Relaxed structures: amorphous Hf74Sc19Zr7 oxynitride with 38% N

A learned potential made each cell by melting and quenching, and DFT then relaxed it at 0 K.

A cell of the glass, with its volume free (Hf28N23O38Sc7Zr3), relaxed in r2SCAN+rVV10:
99
Lattice="10.7386 0 0 0 10.7386 0 0 0 10.7386" pbc="T T T"
O 2.573 0.648 0.195
Hf 3.829 9.768 0.17
N 7.209 2.487 0.334
Hf 9.717 7.731 0.283
N 4.54 3.131 0.353
N 1.573 3.439 0.373
N 3.524 5.708 0.397
Zr 8.72 1.039 0.579
N 6.449 5.73 0.653
N 5.446 8.548 0.686
O 9.283 4.217 1.086
N 0.527 6.303 1.09
O 10.728 1.319 1.304
O 2.493 8.477 1.252
O 7.87 10.178 1.486
N 4.914 0.508 1.63
Sc 3.296 1.967 1.559
O 8.281 7.578 1.631
O 10.444 9.019 1.719
Zr 4.747 4.732 1.761
Hf 1.555 4.622 2.116
Sc 6.426 2.237 2.342
Hf 5.969 9.695 2.308
Hf 7.159 6.293 2.678
Sc 1.095 7.891 2.676
N 8.384 1.809 2.812
O 6.718 4.184 2.756
N 3.281 3.78 2.896
O 2.303 0.884 2.963
Hf 9.108 3.715 3.103
Hf 8.852 9.17 3.082
O 5.126 6.402 3.16
Hf 0.379 1.314 3.283
N 0.441 3.411 3.438
O 2.115 6.227 3.459
O 8.87 5.631 3.628
N 4.8 9.147 3.968
N 7.572 7.844 4.051
O 7.232 10.238 4.107
O 10.307 8.067 4.21
O 9.81 10.708 4.171
Hf 3.739 7.323 4.327
O 2.16 8.817 4.257
Hf 3.283 10.518 4.361
O 5.957 1.776 4.512
Hf 7.893 1.278 4.885
Hf 2.492 4.354 4.869
O 8.539 3.29 5.019
O 1.348 0.411 5.2
Zr 9.019 6.788 5.308
Hf 6.31 8.73 5.495
Sc 0.267 9.43 5.58
N 3.675 5.77 5.723
N 3.103 2.852 5.958
O 5.803 4.137 6.141
O 1.191 5.339 6.214
N 3.854 0.316 6.299
N 7.16 6.824 6.307
Hf 5.016 2.18 6.385
N 4.42 7.992 6.511
O 10.705 2.299 6.768
Hf 7.664 3.912 6.8
Hf 1.893 1.48 6.87
O 9.272 5.274 6.902
O 9.887 10.568 6.927
N 7.391 1.894 6.958
Hf 5.43 5.982 7.03
O 9.702 7.892 6.955
O 6.973 9.769 7.045
O 1.663 8.47 7.066
Hf 2.443 6.573 7.258
Sc 0.178 4.117 7.474
Hf 3.538 9.579 7.696
Hf 9.157 1.384 8.053
Hf 8.246 6.841 8.187
O 1.815 0.028 8.352
O 4.633 2.7 8.412
N 6.968 5.003 8.503
O 3.981 5.691 8.509
Sc 10.635 9.452 8.465
O 1.842 2.778 8.579
O 6.292 7.549 8.704
O 1.371 5.522 8.981
Hf 6.734 9.6 8.963
N 9.666 3.296 9.101
N 4.838 10.434 9.173
O 3.38 8.189 9.428
O 8.632 8.575 9.406
O 7.565 0.601 9.453
N 10.107 0.403 9.641
Hf 3.298 3.96 9.633
O 0.55 8.166 9.781
Sc 5.618 1.696 9.872
O 9.171 6.015 9.877
Hf 1.014 1.504 10.116
Hf 5.206 6.858 10.28
Hf 7.644 4.382 10.373
Hf 10.663 4.588 10.38
Hf 2.049 7.08 10.587

A cell of the glass, with its volume free (Hf29N24O38Sc8Zr2), relaxed in r2SCAN+rVV10:
101
Lattice="10.954 0 0 0 10.954 0 0 0 10.954" pbc="T T T"
N 4.981 5.073 0.124
O 10.08 6.253 0.183
Hf 8.83 9.529 0.186
O 9.854 0.344 0.274
Sc 6.28 3.495 0.454
Hf 3.931 9.648 0.514
N 7.684 5.046 0.647
N 2.067 5.933 0.826
Sc 0.735 7.542 0.879
N 7.023 10.363 0.983
Hf 3.602 1.856 1.067
O 10.32 3.64 1.226
Hf 3.957 6.437 1.265
N 0.944 1.531 1.453
Hf 1.423 3.986 1.452
Hf 9.943 1.695 1.809
O 0.807 9.651 1.8
Zr 8.566 6.388 1.87
O 5.344 2.66 2.029
N 6.532 7.307 2.07
N 9.079 8.576 2.083
N 3.478 0.031 2.232
O 3.592 8.316 2.221
Hf 7.165 9.178 2.706
N 2.788 2.961 2.802
O 0.551 7.215 2.907
Hf 1.59 0.425 3.041
O 3.991 5.725 3.247
O 10.321 0.175 3.288
O 0.917 4.716 3.356
Zr 10.647 9.06 3.426
O 6.378 4.837 3.511
Hf 4.71 3.63 3.645
O 8.981 5.402 3.564
O 5.88 10.401 3.7
O 9.153 2.386 3.758
Hf 2.521 7.215 3.837
Hf 3.968 9.802 4.003
Hf 5.886 6.752 4.096
N 1.824 9.368 4.289
Hf 7.819 3.763 4.442
Hf 1.665 3.374 4.649
Sc 10.716 5.872 4.557
O 7.37 8.066 4.559
O 1.007 1.517 4.749
N 4.307 7.92 4.791
N 6.056 2.598 4.918
O 10.219 7.849 5.127
Hf 9.838 0.912 5.292
N 8.125 10.83 5.302
Hf 6.238 0.637 5.367
O 3.508 3.642 5.383
O 4.173 0.086 5.581
N 1.699 6.716 5.586
Sc 8.623 8.909 5.912
N 0.282 4.334 5.972
O 5.803 6.062 6.039
O 10.602 10.132 5.994
N 8.2 4.393 6.289
Hf 1.069 8.678 6.264
Sc 4.546 7.447 6.841
Hf 4.303 2.719 7.039
O 5.82 9.184 7.004
O 9.583 1.84 7.147
O 5.725 1.121 7.334
O 2.96 9.08 7.346
Hf 9.841 3.906 7.371
Hf 1.526 5.609 7.354
Hf 6.782 5.209 7.593
O 8.597 8.021 7.711
Hf 4.345 10.606 7.745
O 3.161 1.244 7.988
N 2.471 3.704 7.967
N 0.691 7.679 8.05
N 5.334 3.956 8.238
N 3.275 6.353 8.31
O 10.817 5.372 8.507
O 6.112 6.916 8.599
Hf 6.878 8.868 8.688
O 8.442 5.215 8.868
Sc 2.427 8.032 9.003
O 0.472 0.51 9.136
Hf 9.876 7.143 9.092
Hf 9.496 1.156 9.171
Hf 1.756 2.2 9.192
N 8.114 10.531 9.229
O 10.609 2.987 9.285
Hf 3.752 4.657 9.417
N 5.223 10.062 9.568
Hf 6.583 0.572 10.326
O 7.979 7.87 10.261
N 8.103 2.357 10.442
O 10.575 8.712 10.364
Hf 9.214 4.191 10.53
O 2.846 0.392 10.633
O 5.146 1.943 10.615
N 2.552 3.252 10.748
Sc 6.388 6.582 10.727
O 2.202 8.849 10.808
O 4.702 7.802 10.889
Sc 0.939 10.588 10.94

A cell of the glass, with its volume free (Hf28N23O38Sc7Zr3), relaxed in r2SCAN+rVV10:
99
Lattice="10.7993 0 0 0 10.7993 0 0 0 10.7993" pbc="T T T"
Sc 2.407 4.288 0.101
Hf 0.447 1.579 0.29
Sc 4.649 2.38 0.284
O 3.697 8.939 0.304
O 6.356 6.913 0.404
Hf 8.832 9.911 0.384
N 9.223 5.322 0.505
O 6.312 1.323 0.702
O 3.528 5.942 0.712
O 6.738 9.559 0.656
O 6.057 3.88 0.755
O 0.675 3.713 1.01
O 8.741 7.929 0.991
O 3.903 0.603 1.082
O 1.242 8.064 1.275
N 9.411 2.102 1.579
O 3.41 3.596 1.713
Sc 2.191 10.026 1.834
Hf 7.441 2.505 1.853
N 10.046 9.994 2.048
Sc 5.599 10.772 2.095
O 1.266 1.192 2.19
Hf 9.857 4.534 2.265
Hf 7.035 7.686 2.289
Hf 10.288 7.839 2.351
Sc 3.991 5.531 2.81
O 0.389 5.974 2.876
Hf 2.01 2.981 3.005
O 8.043 4.037 3.068
Hf 10.186 0.954 3.212
O 6.989 1.115 3.255
N 5.655 6.65 3.345
O 3.756 10.114 3.348
N 8.572 6.782 3.367
N 6.34 9.259 3.356
N 3.059 7.266 3.495
O 0.03 3.162 3.782
O 5.208 4.104 4.018
O 3.379 2.094 4.074
Sc 6.844 5.182 4.157
N 2.393 4.601 4.326
O 10.796 8.197 4.33
Hf 4.576 8.318 4.278
Hf 1.561 6.543 4.574
O 0.995 0.737 4.663
O 9.245 10.735 4.71
Hf 7.17 10.326 4.842
Zr 3.334 0.355 5.152
Hf 9.084 7.108 5.324
Hf 3.914 3.657 5.452
Hf 0.259 9.94 5.637
N 2.306 9.399 5.713
N 5.319 10.742 5.719
Hf 0.322 3.819 5.796
N 10.688 5.771 5.888
O 7.625 5.689 6.021
N 7.647 8.522 5.952
O 4.702 7.882 6.283
O 3.803 1.938 6.633
O 4.69 5.156 6.647
N 9.503 3.066 6.693
O 2.237 6.778 6.744
O 10.203 8.231 6.82
O 6.422 2.908 6.995
N 2.066 3.876 7.072
Sc 6.278 6.95 7.141
Hf 5.702 1.109 7.45
Hf 3.17 8.758 7.392
N 10.338 10.709 7.397
Hf 7.851 4.203 7.555
Zr 8.46 9.344 7.706
N 7.601 0.414 7.787
Hf 0.351 6.777 7.801
Hf 3.223 5.392 7.9
Hf 9.341 1.567 8.083
N 2.264 0.182 8.171
Hf 2.504 2.193 8.308
N 9.543 5.743 8.544
N 7.06 8.123 8.723
O 4.619 9.722 8.652
N 6.804 5.498 8.818
N 1.686 8.23 8.826
O 4.253 6.943 9.127
Hf 0.489 9.915 9.067
O 4.546 1.534 9.166
O 0.409 2.531 9.158
O 8.566 3.18 9.254
O 3.936 4.145 9.459
O 1.465 5.612 9.552
N 9.579 8.685 9.551
Hf 10.145 4.319 9.82
Hf 8.394 6.838 9.94
O 9.771 0.544 10.033
Zr 5.629 8.547 10.003
Hf 3.343 10.761 9.982
Hf 5.489 5.312 10.288
O 2.494 2.21 10.416
Hf 2.418 7.428 10.616
N 1.434 10.555 10.797

A cell of the glass, with its volume free (Hf28N23O38Sc7Zr3), relaxed in r2SCAN+rVV10:
99
Lattice="10.8519 0 0 0 10.8519 0 0 0 10.8519" pbc="T T T"
Hf 3.161 5.16 0.031
O 7.507 6.974 0.105
Hf 6.381 5.248 0.184
Sc 9.449 2.866 0.326
N 5.953 0.736 0.478
O 3.189 0.875 0.452
N 5.159 3.646 0.545
N 4.766 6.558 0.514
Hf 0.977 7.519 0.555
Zr 9.763 10.653 0.779
Hf 6.907 8.68 0.942
N 2.355 3.605 1.011
N 0.262 1.382 1.121
N 2.483 8.927 1.051
Hf 9.046 6.069 1.188
N 10.314 4.481 1.722
N 2.211 6.212 1.683
O 10.315 7.537 1.908
Hf 4.54 0.124 1.955
N 7.439 4.798 1.975
O 8.023 9.972 1.972
N 8.373 2.12 2.057
Hf 6.406 2.912 2.094
Hf 3.725 7.598 2.086
O 5.262 9.106 2.083
Hf 1.46 4.528 2.547
O 7.827 7.341 2.655
N 10.281 10.355 2.81
Hf 0.944 0.826 3.1
N 5.815 1.206 3.267
Zr 9.43 3.511 3.33
N 3.087 0.725 3.387
Zr 7.805 0.62 3.495
O 4.886 6.443 3.508
Hf 9.35 8.632 3.452
Hf 6.765 5.785 3.745
O 0.371 2.573 3.892
O 5.868 3.802 3.926
O 3.237 8.315 3.904
O 2.776 3.766 3.965
Sc 4.247 2.47 4.393
O 0.365 4.996 4.479
O 8.575 4.926 4.639
O 8.519 2.081 4.697
O 8.026 9.774 4.713
Hf 3.009 10.068 4.859
O 1.092 10.53 4.956
N 10.222 7.896 5.076
Hf 4.48 7.356 5.323
N 6.659 7.008 5.466
O 5.113 9.378 5.514
Hf 1.502 3.698 5.646
Sc 7.976 3.486 5.982
Hf 10.276 6.076 5.981
Hf 7.038 8.965 6.246
O 3.426 3.062 6.342
Sc 0.414 9.133 6.319
O 3.621 0.439 6.384
O 3.64 5.87 6.364
N 2.658 8.579 6.467
O 0.877 2.135 6.796
O 6.358 4.1 6.937
N 1.037 5.102 7.116
O 8.695 2.354 7.438
N 8.985 5.132 7.447
Sc 7.179 6.199 7.36
O 5.39 7.821 7.511
Sc 4.416 4.432 7.574
Hf 4.332 9.695 7.569
Hf 2.649 1.596 7.733
Hf 2.238 6.939 7.746
N 0.187 7.481 7.727
O 8.115 8 7.731
O 6.421 10.325 7.694
O 10.048 10.183 7.762
Hf 10.254 1.375 8.328
Sc 7.611 3.459 8.714
O 3.922 0.32 8.933
O 6.203 2.035 8.942
Hf 10.643 5.172 8.863
O 3.679 5.775 8.899
Hf 9.681 8.488 8.922
O 6.17 5.49 9.005
N 1.32 0.748 9.106
O 3.301 3.044 9.057
N 3.206 8.516 9.063
N 10.847 3.228 9.542
Hf 4.909 7.443 9.471
Hf 7.024 0.165 9.584
O 1.513 6.111 9.925
N 8.859 1.192 9.965
O 5.851 9.123 10.091
O 9.98 6.748 10.238
Hf 2.383 10.074 10.176
Hf 4.711 1.986 10.29
O 8.327 4.4 10.358
O 0.254 9.319 10.427
O 8.366 9.48 10.353
Hf 1.478 2.25 10.647

A cell of the glass, with its volume free (Hf28N23O38Sc7Zr3), relaxed in r2SCAN+rVV10:
99
Lattice="10.8059 0 0 0 10.8059 0 0 0 10.8059" pbc="T T T"
O 9.684 0.582 0.047
N 3.302 7.359 0.041
O 6.787 0.437 0.073
O 5.901 8.477 0.229
O 3.44 10.132 0.188
O 10.724 2.973 0.485
N 8.254 5.98 0.49
O 5.557 5.95 0.573
Hf 1.905 8.704 0.794
O 2.767 1.826 0.935
N 8.842 9.028 0.916
O 2.816 4.572 1.064
O 1.111 10.563 1.282
Zr 9.677 7.183 1.441
Sc 6.829 4.666 1.532
O 10.614 5.236 1.468
Hf 7.012 9.809 1.465
Hf 4.747 7.524 1.839
Sc 3.308 0.124 2.048
O 8.225 3.242 1.993
Sc 9.906 10.586 2.023
O 0.883 7.644 2.133
O 5.317 3.368 2.205
Hf 3.236 3.1 2.435
Hf 1.656 5.724 2.366
Hf 10.277 3.308 2.529
O 5.24 0.4 2.647
N 8.002 0.295 2.715
Sc 6.751 1.942 2.765
N 3.497 8.962 2.822
O 10.678 1.432 2.974
N 3.758 6.175 3.083
N 6.349 8.451 3.109
N 1.437 3.896 3.282
O 6.673 5.529 3.361
O 9.229 7.119 3.411
O 2.505 1.309 3.727
N 10.094 9.799 4.013
O 9.632 4.041 4.284
Hf 7.445 7.157 4.309
Hf 5.214 9.891 4.338
N 1.082 6.502 4.393
O 4.108 3.377 4.463
Hf 4.908 5.202 4.458
Hf 2.846 7.695 4.469
Hf 0.77 0.341 4.596
Hf 8.494 0.153 4.673
O 7.293 1.911 4.748
Sc 0.649 4.662 5.094
Zr 10.622 8.016 5.055
N 1.594 9.238 5.312
N 4.378 0.51 5.639
N 4.331 8.59 5.64
N 9.933 1.293 5.678
Hf 3.106 2.183 5.715
O 6.129 6.365 5.718
O 6.917 10.177 5.727
Sc 8.811 3.166 5.838
O 3.557 5.996 5.77
N 8.648 7.719 6.068
O 1.714 3.549 6.426
O 1.703 0.788 6.515
Sc 6.027 1.561 6.459
O 6.961 3.515 6.671
O 10.098 4.624 6.731
Hf 3.104 9.905 6.728
Hf 4.701 7.066 7.099
O 0.361 7.384 7.222
O 4.324 2.616 7.313
Hf 7.69 9.032 7.442
Hf 10.566 0.849 7.641
Hf 9.415 6.369 7.693
N 3.134 8.174 8.09
Hf 0.859 3.88 8.231
N 8.822 10.631 8.244
N 5.99 8.325 8.311
O 6.47 1.666 8.43
O 4.093 10.71 8.453
Hf 6.43 3.877 8.583
O 7.863 5.388 8.649
N 10.122 2.485 8.657
O 5.346 5.754 8.693
O 2.482 5.234 8.824
Hf 1.495 7.048 8.875
N 8.63 7.919 8.947
Zr 4.017 1.856 9.237
O 2.04 2.373 9.194
N 10.693 5.48 9.19
O 0.716 10.652 9.172
Hf 4.372 9.014 9.575
Hf 8.076 1.318 9.679
Hf 6.954 6.938 9.805
Hf 9.8 9.412 9.855
N 4.919 3.437 9.994
O 7.785 3.297 10.078
Hf 3.922 5.205 10.29
N 0.448 8.067 10.332
Hf 9.479 4.474 10.468
Hf 0.9 1.338 10.651

A cell of the glass, with its volume free (Hf29N24O38Sc8Zr2), relaxed in r2SCAN+rVV10:
101
Lattice="10.9726 0 0 0 10.9726 0 0 0 10.9726" pbc="T T T"
Hf 3.627 5.086 0.109
Zr 0.841 2.85 0.214
O 6.568 0.453 0.277
Sc 0.902 6.349 0.268
O 6.328 8.631 0.444
O 7.409 3.337 0.482
Sc 10.471 9.276 0.465
N 9.069 10.968 0.738
Sc 2.364 10.671 0.77
Hf 5.469 2.201 1.006
O 5.005 6.478 0.993
O 0.02 4.671 1.051
O 2.445 5.87 1.639
N 0.25 7.687 1.595
O 8.792 8.412 1.563
Sc 4.508 8.47 1.634
Hf 7.471 9.888 1.586
O 3.848 1.06 1.705
N 4.305 3.774 1.685
O 8.557 5.482 1.777
O 0.564 10.84 1.818
O 1.463 2.728 2.164
N 9.583 2.703 2.23
N 2.697 9.202 2.403
Hf 9.739 0.746 2.567
N 6.696 1.946 2.696
Hf 7.774 3.673 2.728
Hf 9.528 6.97 2.791
Sc 4.591 5.344 3.045
Hf 1.701 7.31 2.98
O 5.625 9.539 2.999
Hf 3.259 2.365 3.127
Zr 10.97 3.932 3.168
N 8.168 10.531 3.468
O 0.24 5.92 3.598
O 3.856 7.177 3.551
Hf 1.43 10.276 3.656
N 6.368 4.854 4.026
N 10.603 0.172 4.323
Hf 6.444 0.594 4.254
O 9.103 4.332 4.306
N 0.488 8.516 4.393
O 2.222 1.003 4.465
N 4.642 1.646 4.505
O 3.566 4.095 4.492
N 8.505 7.588 4.471
Hf 4.59 8.825 4.655
Hf 9.326 9.511 4.868
N 0.68 3.234 4.988
O 2.814 9.635 5.386
Hf 5.451 3.411 5.451
Hf 7.284 6.131 5.453
O 7.029 2.033 5.623
N 5.432 10.344 5.785
N 5.628 7.521 5.931
Hf 0.28 1.219 5.971
Hf 3.697 0.691 6.071
Hf 10.014 4.079 6.152
Hf 2.308 3.604 6.26
Hf 1.177 8.609 6.321
O 8.261 10.392 6.416
N 9.655 2.222 6.734
O 8.747 5.529 6.834
N 5.998 4.906 6.893
N 0.056 10.148 6.877
N 1.962 1.704 7.049
N 4.345 2.6 7.096
O 3.025 5.301 7.206
Hf 6.405 9.102 7.206
Hf 7.945 1.354 7.302
O 0.699 4.391 7.316
O 0.081 7.22 7.329
Hf 4.71 6.364 7.484
O 2.659 7.836 7.536
O 8.169 8.225 7.638
Hf 9.52 9.739 8.161
Hf 1.368 6.012 8.321
O 3.622 10.755 8.425
O 6.609 10.791 8.366
Sc 9.282 6.697 8.475
Sc 5.615 3.475 8.569
O 7.37 2.517 8.814
N 5.301 8.036 8.762
O 9.084 0.511 8.94
Sc 2.906 1.768 8.894
Hf 3.001 8.653 9.381
O 5.052 5.288 9.538
N 10.649 5.688 9.65
O 9.837 8.538 9.672
Hf 5.228 10.964 9.743
N 4.756 1.971 9.944
O 7.908 6.032 9.926
N 2.579 6.702 9.967
O 2.24 3.856 10.127
O 9.922 2.861 10.345
Hf 6.193 6.97 10.329
O 1.439 9.397 10.379
O 1.71 1.216 10.467
Hf 8.372 1.551 10.557
Hf 9.196 4.721 10.925
O 4.026 9.679 10.91
